Relaxed structures from a DFT study of rutile TiO2 with 2 Al for Ti and 1 O vacancy in 16 formula units; lowest arrangement found, (110) film strained 50% of the way to the lattice of RuO2

They can include metastable forms, forms that only their symmetry keeps from distorting, and reference structures, such as a clean host or a free molecule. Many lattices were held, and may come from another functional. Learned potentials proposed many of the starting structures, and made any amorphous part.

A crystal, started in the rutile structure (Al2Ti14O31), relaxed in PBEsol while clamped as a (110) film:
{"group": "Cm", "cell": {"a": 12.054, "b": 12.668, "c": 8.852, "beta": 132.91}, "sites": [["Al", "2a", 0.1238, 0, 0.4917], ["Al", "2a", 0.3668, 0, 0.4918], ["O", "2a", 0.0902, 0.5, 0.7082], ["O", "2a", 0.1176, 0, 0.7086], ["O", "2a", 0.1498, 0, 0.3003], ["O", "2a", 0.3384, 0, 0.6777], ["O", "2a", 0.3403, 0.5, 0.6805], ["O", "2a", 0.4059, 0, 0.3173], ["O", "2a", 0.4105, 0.5, 0.3164], ["O", "4b", 0.0952, 0.2461, 0.1929], ["O", "4b", 0.1226, 0.3513, 0.4944], ["O", "4b", 0.1233, 0.1501, 0.497], ["O", "4b", 0.1252, 0.0965, 0.9967], ["O", "4b", 0.1262, 0.4036, 0.0145], ["O", "4b", 0.1495, 0.2498, 0.8011], ["O", "4b", 0.3456, 0.2501, 0.1931], ["O", "4b", 0.3705, 0.4035, 0.9959], ["O", "4b", 0.3712, 0.3518, 0.4926], ["O", "4b", 0.3722, 0.1508, 0.4968], ["O", "4b", 0.3873, 0.0966, 0.0143], ["O", "4b", 0.3998, 0.2494, 0.8013], ["Ti", "2a", 0.0085, 0, 0.019], ["Ti", "2a", 0.1334, 0.5, 0.5538], ["Ti", "2a", 0.261, 0.5, 0.0341], ["Ti", "2a", 0.271, 0, 0.034], ["Ti", "2a", 0.4202, 0.5, 0.5546], ["Ti", "2a", 0.4737, 0, 0.9493], ["Ti", "4b", 0.1117, 0.2481, 0.9975], ["Ti", "4b", 0.2368, 0.2452, 0.4955], ["Ti", "4b", 0.3622, 0.2517, 0.9975], ["Ti", "4b", 0.4867, 0.2495, 0.496]]}

A crystal, started in the rutile structure (Al2Ti14O31), relaxed in r2SCAN+rVV10 while clamped as a (110) film:
{"group": "Cm", "cell": {"a": 12.094, "b": 12.655, "c": 8.847, "beta": 133.1}, "sites": [["Al", "2a", 0.124, 0, 0.4923], ["Al", "2a", 0.3666, 0, 0.4925], ["O", "2a", 0.0894, 0.5, 0.7078], ["O", "2a", 0.1173, 0, 0.7082], ["O", "2a", 0.1499, 0, 0.3011], ["O", "2a", 0.3383, 0, 0.6781], ["O", "2a", 0.3402, 0.5, 0.6812], ["O", "2a", 0.404, 0, 0.3172], ["O", "2a", 0.4115, 0.5, 0.3166], ["O", "4b", 0.0948, 0.2455, 0.1926], ["O", "4b", 0.1216, 0.3513, 0.4937], ["O", "4b", 0.1232, 0.1499, 0.4974], ["O", "4b", 0.1242, 0.0965, 0.9958], ["O", "4b", 0.1264, 0.4036, 0.0158], ["O", "4b", 0.1493, 0.2499, 0.8014], ["O", "4b", 0.3449, 0.25, 0.1925], ["O", "4b", 0.3699, 0.4034, 0.9954], ["O", "4b", 0.3708, 0.3517, 0.4927], ["O", "4b", 0.3719, 0.1506, 0.4973], ["O", "4b", 0.3876, 0.0966, 0.0158], ["O", "4b", 0.3996, 0.2491, 0.8021], ["Ti", "2a", 0.0083, 0, 0.0188], ["Ti", "2a", 0.133, 0.5, 0.5535], ["Ti", "2a", 0.2607, 0.5, 0.0339], ["Ti", "2a", 0.2707, 0, 0.0338], ["Ti", "2a", 0.4197, 0.5, 0.5542], ["Ti", "2a", 0.474, 0, 0.9505], ["Ti", "4b", 0.1142, 0.2481, 0.9976], ["Ti", "4b", 0.2378, 0.2444, 0.4949], ["Ti", "4b", 0.3641, 0.2518, 0.9961], ["Ti", "4b", 0.4875, 0.2493, 0.4949]]}

A crystal, started in the rutile structure (Al2Ti14O31), relaxed in LDA while clamped as a (110) film:
{"group": "Cm", "cell": {"a": 11.979, "b": 12.563, "c": 8.773, "beta": 133.05}, "sites": [["Al", "2a", 0.1235, 0, 0.4921], ["Al", "2a", 0.3661, 0, 0.492], ["O", "2a", 0.0893, 0.5, 0.7094], ["O", "2a", 0.1184, 0, 0.7098], ["O", "2a", 0.1489, 0, 0.2998], ["O", "2a", 0.3382, 0, 0.6786], ["O", "2a", 0.3402, 0.5, 0.6816], ["O", "2a", 0.4055, 0, 0.3178], ["O", "2a", 0.4102, 0.5, 0.3171], ["O", "4b", 0.0945, 0.2458, 0.1922], ["O", "4b", 0.1218, 0.3513, 0.4944], ["O", "4b", 0.1225, 0.1503, 0.497], ["O", "4b", 0.1245, 0.0965, 0.9958], ["O", "4b", 0.1263, 0.4034, 0.0155], ["O", "4b", 0.1492, 0.2498, 0.8015], ["O", "4b", 0.3449, 0.2501, 0.1927], ["O", "4b", 0.3695, 0.4035, 0.9951], ["O", "4b", 0.3704, 0.3517, 0.4929], ["O", "4b", 0.3716, 0.1509, 0.4969], ["O", "4b", 0.3877, 0.0968, 0.0156], ["O", "4b", 0.3994, 0.2494, 0.8016], ["Ti", "2a", 0.0069, 0, 0.0163], ["Ti", "2a", 0.1326, 0.5, 0.554], ["Ti", "2a", 0.2603, 0.5, 0.0327], ["Ti", "2a", 0.2699, 0, 0.0327], ["Ti", "2a", 0.4198, 0.5, 0.5545], ["Ti", "2a", 0.4747, 0, 0.9517], ["Ti", "4b", 0.1146, 0.2483, 0.9968], ["Ti", "4b", 0.2387, 0.2449, 0.4951], ["Ti", "4b", 0.3653, 0.2516, 0.9972], ["Ti", "4b", 0.4887, 0.2497, 0.4955]]}
